Relaxed structures: CaHf on amorphous Al2O3

The learned potential PET-MAD made the oxide and the electrode by melting and quenching. DFT then relaxed the atoms toward forces of 0.1 eV/Å.

A periodic stack of oxide and electrode (Al58Ca19Hf18O87), relaxed in r2SCAN:
182
Lattice="10.5 0 0 0 10.5 0 0 0 26.6677" pbc="T T T"
O 6.359 3.926 0.255
O 9.141 4.923 0.253
Al 2.992 6.23 0.261
Al 0.39 0.864 0.449
Al 5.906 2.211 0.42
O 4.136 1.757 0.522
O 6.584 6.414 0.467
O 3.019 4.536 0.618
Al 3.648 0.008 0.736
Al 2.809 2.902 0.84
O 1.797 10.206 0.774
Al 1.228 8.329 1.033
O 1.148 6.499 1.063
Al 5.795 7.957 1.142
Al 7.58 5.125 1.234
O 9.82 8.614 1.28
Al 10.266 5.574 1.467
O 4.188 7.09 1.493
O 5.055 9.746 1.55
O 10.278 1.496 2.005
O 6.337 1.709 2.088
O 8.817 6.343 2.276
O 2.469 2.672 2.579
Al 6.349 10.442 2.639
O 0.322 4.397 2.659
O 6.694 7.995 2.697
O 2.017 8.343 2.714
Al 8.553 8.324 2.692
O 8.134 10.145 2.708
O 7.365 4.425 2.876
Al 0.718 2.689 2.969
Al 3.362 7.144 3.071
Al 6.626 2.899 3.384
O 2.816 5.533 3.442
Al 9.347 0.831 3.486
Al 3.272 3.856 3.721
Al 8.246 5.782 3.964
Al 0.973 8.597 4.088
O 7.97 1.99 4.201
O 4.936 3.194 4.18
Al 0.889 5.234 4.211
O 10.253 9.885 4.224
O 5.767 9.987 4.21
O 0.202 1.914 4.445
O 8.67 7.648 4.359
O 4.25 7.761 4.542
Al 6.095 7.96 4.453
O 0.92 6.925 4.753
O 1.853 3.854 4.891
O 9.636 5.048 4.873
O 6.677 6.165 4.898
O 1.748 9.064 5.585
Al 1.219 2.471 5.91
Al 5.835 10.279 5.932
Al 7.957 2.07 6.007
Al 4.855 2.776 5.995
Al 3.382 8.491 5.969
O 6.808 8.727 6.049
Al 10.438 10.236 6.029
Al 8.388 7.872 6.107
O 6.184 1.534 6.202
O 3.218 2.185 6.333
O 9.017 0.756 6.498
Al 6.717 5.314 6.548
Al 0.945 7.372 6.542
O 4.174 9.962 6.534
O 7.907 3.798 6.611
O 5.207 4.33 6.735
Al 9.608 4.771 6.677
O 9.957 8.572 6.711
O 1.189 0.805 6.765
O 0.085 3.284 7.007
O 8.226 6.316 7
O 2.677 7.383 7.189
Al 2.979 0.728 7.44
O 0.266 5.995 7.389
Ca 3.498 5.284 7.926
Ca 10.203 1.466 8.499
Ca 9.363 7.05 9.055
Ca 2.823 8.525 9.392
Ca 7 3.584 9.453
Ca 6.667 10.082 10.345
Ca 3.669 1.742 10.499
Ca 0.534 4.152 10.767
Ca 5.415 6.674 11.038
Hf 1.103 10.277 11.621
Hf 9.131 8.672 12.188
Hf 1.183 7.202 12.297
Hf 8.135 5.734 12.405
Ca 8.984 1.676 12.522
Hf 5.893 3.33 12.717
Hf 3.221 4.815 12.711
Hf 3.521 9.12 13.001
Hf 5.74 0.488 13.41
Hf 3.067 1.823 13.589
Hf 6.695 8.22 13.769
Hf 0.602 4.533 14.141
Hf 0.805 9.252 14.29
Hf 5.582 5.565 14.504
Hf 9.458 6.965 14.624
Hf 8.101 4.025 14.82
Hf 2.58 6.832 14.831
Hf 5.423 2.584 15.523
Hf 3.065 4.119 15.6
Ca 8.126 0.072 15.726
Ca 0.87 1.52 16.014
Ca 4.17 9.925 16.3
Ca 7.121 6.676 17.381
Ca 10.444 4.465 17.747
Ca 0.202 8.543 17.695
Ca 3.228 6.438 18.328
Ca 6.938 1.96 18.934
Ca 3.09 2.751 19.033
Al 10.366 1.05 19.148
O 3.713 8.555 19.374
O 0.647 2.676 19.492
O 6.793 7.75 19.462
O 2.803 4.822 19.664
O 0.75 9.823 19.74
Al 6.421 5.059 20.005
O 5.623 3.376 20.198
Al 0.59 6.527 20.174
Al 5.193 7.978 20.188
Al 2.328 9.181 20.301
O 9.676 7.693 20.365
O 4.916 6.147 20.458
O 9.329 0.712 20.613
Al 7.947 7.43 20.766
Al 9.741 9.48 20.975
Al 0.747 3.418 21.114
O 1.86 7.61 21.05
Al 3.706 4.857 21.164
O 6.907 1.14 21.272
O 5.435 9.224 21.41
O 2.472 3.22 21.531
O 0.423 5.21 21.494
O 7.373 5.912 21.542
O 8.11 8.937 21.701
Al 5.848 2.53 21.81
O 2.683 10.201 21.764
Al 8.594 1.833 22.029
O 10.09 2.73 22.19
Al 6.975 10.123 22.311
O 4.707 3.874 22.448
O 4.573 1.336 22.549
O 7.382 3.237 22.481
O 0.07 9.605 22.535
Al 4.365 9.964 22.589
O 3.249 5.786 22.698
Al 2.42 7.288 22.674
Al 3.346 2.551 22.9
Al 1.435 0.121 22.997
Al 7.421 4.912 23.017
Al 0.111 5.443 23.226
O 8.232 0.665 23.411
O 0.854 7.051 23.527
O 3.486 8.48 23.474
O 1.869 1.672 23.645
O 5.876 9.862 23.73
Al 4.266 4.951 23.928
O 8.939 5.299 23.86
Al 0.05 8.579 24.011
O 6.128 5.123 24.248
O 3.288 3.51 24.461
O 1.403 9.674 24.548
O 0.635 4.394 24.617
Al 1.646 2.967 24.859
Al 8.332 1.214 25.086
O 9.317 8.219 25.093
Al 2.904 8.925 25.077
O 8.99 2.729 25.293
Al 9.446 4.323 25.289
O 4.172 5.948 25.501
Al 5.935 10.017 25.455
O 4.166 9.927 25.781
O 6.647 1.126 25.861
Al 5.779 5.369 25.972
O 9.428 0.248 26.213
O 2.389 7.863 26.318
O 1.412 2.265 26.495
Al 8.802 9.057 26.479
O 6.948 8.978 26.554

A periodic stack of oxide and electrode (Al58Ca19Hf18O87), relaxed in r2SCAN:
182
Lattice="10.5 0 0 0 10.5 0 0 0 27.5511" pbc="T T T"
O 10.302 7.385 0.032
O 4.653 2.328 0.093
O 5.874 10.313 0.125
O 6.895 3.948 0.216
O 4.095 5.303 0.165
Al 5.852 8.626 0.322
O 0.525 1.577 0.508
Al 0.815 3.343 0.485
Al 5.227 3.979 0.581
O 7.587 8.15 0.678
Al 2.526 5.291 1.048
Al 5.749 1.2 1.083
O 0.523 9.551 1.128
Al 8.073 3.319 1.294
O 9.815 3.877 1.27
O 4.591 8.123 1.371
O 2.307 3.578 1.561
O 7.443 1.633 1.739
Al 0.363 7.882 1.802
O 1.708 6.624 1.906
Al 0.741 0.559 2.002
O 5.043 3.975 2.391
O 9.344 6.88 2.419
Al 7.761 7.699 2.392
O 4.746 1.268 2.56
Al 3.392 2.601 2.631
Al 9.628 5.105 2.616
O 2.316 0.917 2.679
O 7.977 4.421 2.73
O 6.332 6.731 2.922
Al 8.07 0.544 3.035
Al 4.683 7.55 2.967
O 9.862 0.648 3.118
Al 6.353 4.935 3.198
O 7.648 9.253 3.308
Al 3.738 0.092 3.447
O 0.574 5.025 3.667
O 3.627 6.333 3.719
Al 1.719 6.539 3.761
O 0.798 8.11 3.79
O 4.308 8.974 4.013
O 2.81 3.18 4.25
O 7.903 1.159 4.705
Al 1.189 3.734 4.759
Al 9.866 0.911 4.94
O 6.674 4.867 4.92
O 3.703 0.821 5.027
O 10.331 2.631 4.977
Al 7.674 8.998 5.155
Al 0.306 8.821 5.405
Al 3.713 6.019 5.526
O 1.981 6.25 5.518
O 9.242 9.714 5.531
O 0.969 0.029 5.569
Al 3.782 2.561 5.691
O 7.786 7.39 5.679
Al 4.635 8.905 5.854
O 6.218 9.809 5.86
O 5.598 2.377 5.958
Al 6.77 1.049 6.104
O 4.151 4.415 6.134
Al 7.805 5.74 6.062
Al 5.859 4.075 6.241
Al 2.528 0.401 6.317
O 4.751 7.19 6.281
O 9.459 5.268 6.398
O 1.125 4.115 6.513
Al 9.895 3.449 6.681
O 0.351 7.778 6.814
Al 0.798 5.952 6.896
O 3.288 9.432 6.856
O 2.789 1.974 7.022
O 6.816 4.953 7.417
O 7.327 1.094 7.744
Ca 9.542 0.589 8.23
Ca 9.26 7.409 8.516
Ca 2.01 3.332 8.596
Ca 5.315 6.373 8.579
Ca 2.205 8.471 8.637
Ca 7.601 3.161 8.923
Ca 6.399 10.194 9.338
Hf 10.192 2.334 11.183
Ca 1.267 5.965 11.202
Hf 9.525 9.658 11.16
Hf 2.124 0.423 11.298
Ca 4.604 3.382 11.562
Hf 4.393 8.174 11.737
Hf 7.722 1.574 12.069
Ca 7.905 5.67 12.191
Hf 5.126 0.308 12.291
Hf 1.57 3.07 13.162
Hf 2.099 8.47 13.31
Hf 7.388 9.359 13.381
Hf 0.132 0.439 13.48
Hf 9.833 8.104 13.907
Ca 4.279 5.737 14.22
Hf 2.965 0.802 14.252
Hf 9.075 2.94 14.329
Hf 6.279 1.406 14.637
Hf 4.753 9.054 14.748
Ca 0.691 5.594 15.617
Hf 8.851 0.013 15.854
Hf 1.316 9.377 15.875
Hf 0.653 1.996 15.983
Ca 7.457 6.911 16.023
Ca 3.745 3.066 16.775
Ca 7.935 2.952 17.484
Ca 3.754 7.159 17.807
Ca 5.983 10.227 17.924
Ca 9.936 8.41 18.79
Ca 0.223 4.461 19.221
O 3.794 7.748 20.073
O 5.512 10.35 20.223
O 9.009 3.211 20.422
O 1.104 7.966 20.428
O 1.96 5.197 20.56
Al 2.441 6.86 20.79
Al 4.284 9.255 20.875
O 6.179 2.803 21.005
O 1.009 2.536 21.052
Al 9.016 6.661 21.092
O 8.712 8.422 21.104
O 2.744 10.278 21.053
O 10.456 0.164 21.227
Al 6.374 0.998 21.241
Al 7.633 3.903 21.18
O 7.456 5.704 21.255
Al 1.206 9.419 21.32
Al 9.798 1.934 21.413
O 8.104 0.888 21.509
O 3.396 2.718 21.508
Al 2.267 1.36 21.65
Al 2.012 3.893 21.661
Al 8.947 9.896 21.936
Al 4.866 3.459 22.026
O 4.831 5.185 22.064
O 4.654 8.764 22.539
O 2.525 6.884 22.629
Al 6.409 5.6 22.677
O 9.767 6.506 22.849
O 5.63 0.797 22.858
O 7.345 3.989 23.018
O 0.94 8.933 23
O 9.891 2.53 23.17
O 1.699 1.018 23.306
Al 0.887 7.199 23.292
O 1.894 3.914 23.44
Al 4.075 7.256 23.523
O 9.234 10.111 23.699
O 5.961 6.851 23.795
O 4.794 3.265 23.854
Al 5.008 9.888 23.958
Al 8.529 3.171 24.122
Al 0.516 10.289 24.132
Al 5.786 1.873 24.282
Al 1.034 2.432 24.254
Al 3.325 4.083 24.543
Al 9.384 6.057 24.579
O 6.688 9.462 24.698
O 7.52 1.762 24.773
O 3.828 8.677 24.794
O 3.752 5.8 24.87
O 0.578 6.575 24.938
Al 8.142 0.042 25.037
O 4.683 0.81 25.149
O 9.156 4.444 25.088
Al 6.716 7.732 25.086
O 0.243 1.235 25.345
O 8.379 7.305 25.506
O 2.602 2.801 25.589
O 0.959 9.327 25.599
Al 2.642 9.087 26.061
Al 3.601 1.509 26.377
Al 4.121 6.55 26.444
O 5.622 7.496 26.47
O 9.044 9.979 26.502
Al 1.02 6.583 26.615
Al 0.472 0.177 26.827
O 2.596 7.432 26.792
O 2.609 0.154 26.88
Al 8.901 8.267 26.989
O 1.322 4.964 27.286

A periodic stack of oxide and electrode (Al58Ca19Hf18O87), relaxed in r2SCAN:
182
Lattice="10.5 0 0 0 10.5 0 0 0 27.1421" pbc="T T T"
O 4.504 2.918 0.029
Al 3.632 1.387 0.079
O 5.605 7.587 0.204
O 4.997 0.018 0.419
Al 1.933 5.763 0.42
Al 9.173 5.518 0.53
Al 4.355 8.879 0.515
Al 9.791 9.911 0.511
O 1.133 9.913 0.619
Al 6.03 3.365 0.711
Al 6.687 0.144 0.821
O 8.516 3.835 0.77
O 6.957 1.872 0.944
O 9.737 1.114 1.02
O 0.289 5.268 1.07
O 2.092 7.398 1.238
O 8.106 6.696 1.25
Al 1.172 1.118 1.399
Al 6.37 6.481 1.413
Al 8.604 2.28 1.702
O 5.592 4.882 1.685
O 3.064 1.341 1.865
O 2.483 4.76 1.931
O 9.572 8.786 1.861
O 4.028 8.928 2.298
O 6.849 9.659 2.341
O 0.689 2.622 2.558
Al 0.857 4.372 2.562
Al 4.043 4.872 2.619
Al 8.046 8.231 2.623
Al 2.77 7.744 2.806
O 6.561 7.192 3.05
O 0.759 0.121 3.077
O 7.967 2.332 3.291
Al 0.068 9.058 3.308
Al 5.317 9.715 3.308
Al 3.693 1.859 3.409
O 3.924 6.485 3.391
O 5.235 0.966 3.673
O 4.275 3.575 3.78
Al 0.839 1.583 4.035
O 1.484 8.088 4.006
O 0.3 4.981 4.054
O 9.038 8.518 4.17
Al 6.782 1.704 4.349
Al 5.344 7.08 4.324
O 2.498 1.651 4.637
O 5.172 8.755 4.776
O 10.2 1.59 5.251
O 7.388 0.468 5.428
O 5.625 5.7 5.37
O 6.275 2.964 5.541
Al 4.852 4.046 5.456
Al 10.17 5.135 5.645
Al 1.408 7.638 5.82
Al 8.993 8.191 5.918
O 8.427 4.847 5.972
O 10.258 6.942 6.018
Al 8.963 0.842 6.118
O 7.427 7.592 6.418
Al 7.046 5.907 6.495
O 2.406 6.431 6.577
O 3.618 3.812 6.669
Ca 6.117 9.596 6.746
O 9.408 9.72 6.74
Al 7.513 3.462 6.752
Ca 2.669 1.536 6.861
O 0.594 4.153 6.87
O 1.541 9.049 6.861
O 8.641 2.24 7.251
Al 2.266 4.842 7.413
O 6.565 4.663 7.652
O 0.651 1.247 7.891
Al 0.341 9.899 7.943
Al 10.254 2.867 8.005
Ca 2.748 7.848 8.524
Ca 4.879 3.901 8.945
Hf 4.377 0.489 10.096
Ca 1.091 1.391 10.232
Ca 7.714 1.393 10.399
Ca 6.185 8.128 10.408
Ca 9.709 4.622 10.888
Ca 10.03 8.671 10.936
Hf 2.716 4.618 11.485
Hf 2.925 9.087 11.711
Hf 5.476 3.477 12.454
Hf 5.436 10.414 12.709
Hf 3.076 1.626 12.763
Hf 4.435 6.706 13.01
Hf 1.417 6.579 13.291
Ca 8.111 6.682 13.4
Hf 0.493 0.293 13.528
Hf 8.143 0.31 13.685
Hf 0.724 3.303 13.911
Hf 8.105 3.321 14.105
Hf 3.301 4.441 14.316
Hf 2.989 9.126 14.396
Hf 5.526 1.849 14.97
Hf 5.935 4.861 15.228
Ca 6.263 8.882 15.547
Hf 2.221 1.151 15.628
Hf 9.741 1.647 15.926
Ca 10.232 8.716 16.219
Ca 9.883 5.187 16.404
Ca 3.434 6.883 16.639
Ca 7.092 2.767 17.783
O 9.329 7 17.796
Ca 3.394 3.48 17.856
Ca 4.403 10.321 18.113
Ca 7.106 6.629 18.41
Ca 0.55 0.317 19.148
Al 9.95 3.888 19.327
Al 9.942 7.088 19.419
O 0.499 8.46 19.698
O 0.242 5.487 19.839
O 2.48 3.868 19.852
O 0.236 2.45 20.2
O 8.957 0.367 20.506
Al 4.958 4.803 20.489
O 8.545 7.695 20.509
O 6.539 5.91 20.618
O 2.207 0.752 20.685
O 8.536 3.624 20.734
Al 2.099 2.499 20.938
Al 1.814 5.201 20.894
Al 9.247 1.982 21.048
Al 3.655 10.321 21.218
O 3.602 5.786 21.318
Al 1.188 8.341 21.293
O 2.893 8.639 21.271
Al 8.889 9.322 21.301
Al 7.401 4.667 21.631
Al 7.057 7.327 21.744
O 5.923 3.766 21.932
O 1.229 6.657 21.916
O 1.345 3.804 22.125
O 3.515 2.557 22.194
Al 3.734 7.371 22.23
O 10.473 9.265 22.21
O 5.422 7.845 22.283
O 7.475 9.066 22.334
O 9.423 2.053 22.803
O 7.794 5.982 22.823
Al 5.18 2.463 22.932
Al 5.846 9.61 23.016
O 4.137 10.25 22.972
O 6.491 1.161 23.297
Al 0.081 3.299 23.376
Al 2.768 3.579 23.506
Al 0.862 6.173 23.603
O 10.068 4.93 23.724
Al 8.182 1.287 23.932
O 3.084 7.788 23.886
O 2.351 5.264 24.012
O 10.153 7.441 24.027
Al 10.484 9.249 24.017
O 1.425 2.554 24.279
O 4.387 3.386 24.34
Al 8.808 6.242 24.321
O 8.905 10.171 24.347
Al 3.567 9.553 24.633
O 1.436 10.065 24.585
O 5.468 9.065 24.764
O 4.931 6.111 25.031
O 7.639 7.509 25.135
O 8.46 2.451 25.163
Al 3.108 6.457 25.169
Al 1.831 1.162 25.302
O 3.528 0.709 25.491
Al 5.891 7.49 25.455
Al 8.424 8.999 25.614
Al 4.68 4.341 25.814
O 8.877 5.361 25.924
O 1.469 6.788 26.027
Al 8.105 3.781 26.113
O 10.097 8.807 26.21
O 6.425 4.221 26.338
O 3.232 8.672 26.325
O 3.303 5.226 26.569
Al 1.464 8.421 26.843
O 1.782 1.781 26.947
O 7.94 9.889 27.02
